Relaxed structures: CuPd(110) on Mo2C(110) (ζ-Fe2N structure)

The metal film is strained to fit the substrate, and the learned potential PET-MAD placed it. DFT then relaxed the substrate's upper half and the film's two nearest planes, with the rest of the film rigid.

The substrate's slab alone (12 C and 24 Mo atoms), relaxed in r2SCAN+rVV10:
36
Lattice="0 5.1975 0 -7.6644 0 0 0 0 28.9498" pbc="T T F"
Mo -7.199 0.388 5.5
Mo -3.366 2.209 5.5
C -6.528 3.788 5.952
C -2.696 4.009 5.951
Mo -0.825 3.112 6.355
Mo -4.656 4.683 6.356
Mo -1.97 0.374 7.127
Mo -5.802 2.224 7.127
C -3.885 1.293 7.166
C -0.053 1.306 7.167
Mo -3.101 3.03 8.102
Mo -6.932 4.766 8.102
Mo -4.404 0.393 8.992
Mo -0.571 2.206 8.992
Mo -5.556 3.013 9.909
Mo -1.724 4.783 9.909
C -7.485 3.898 9.95
C -3.652 3.898 9.95
Mo -6.738 0.421 10.862
C -4.805 1.295 10.861
C -0.973 1.304 10.86
Mo -2.906 2.178 10.862
Mo -0.231 2.993 11.817
Mo -4.063 4.803 11.816
Mo -1.532 0.432 12.702
Mo -5.365 2.166 12.702
C -4.583 3.903 13.639
C -0.751 3.893 13.639
Mo -2.665 2.973 13.686
Mo -6.497 4.822 13.686
Mo -3.813 0.517 14.452
Mo -7.645 2.082 14.452
C -5.774 1.188 14.858
C -1.941 1.411 14.858
Mo -5.101 2.987 15.305
Mo -1.271 4.809 15.305

The strained film alone (12 Cu and 12 Pd atoms), relaxed in r2SCAN+rVV10:
24
Lattice="0 5.1975 0 -7.6644 0 0 0 0 28.9498" pbc="T T F"
Cu -2.874 0.155 17.654
Pd -5.429 1.021 17.658
Cu -0.319 1.887 17.654
Pd -2.874 2.753 17.658
Cu -5.429 3.62 17.654
Pd -0.319 4.486 17.658
Cu -6.706 0.156 19.661
Pd -1.597 1.022 19.665
Cu -4.152 1.888 19.661
Pd -6.706 2.754 19.665
Cu -1.597 3.621 19.661
Pd -4.152 4.487 19.665
Cu -2.873 0.155 21.692
Pd -5.427 1.021 21.692
Cu -0.318 1.888 21.692
Pd -2.873 2.754 21.692
Cu -5.427 3.62 21.692
Pd -0.318 4.486 21.692
Cu -6.705 0.155 23.789
Pd -1.595 1.021 23.789
Cu -4.15 1.888 23.789
Pd -6.705 2.754 23.789
Cu -1.595 3.62 23.789
Pd -4.15 4.486 23.789
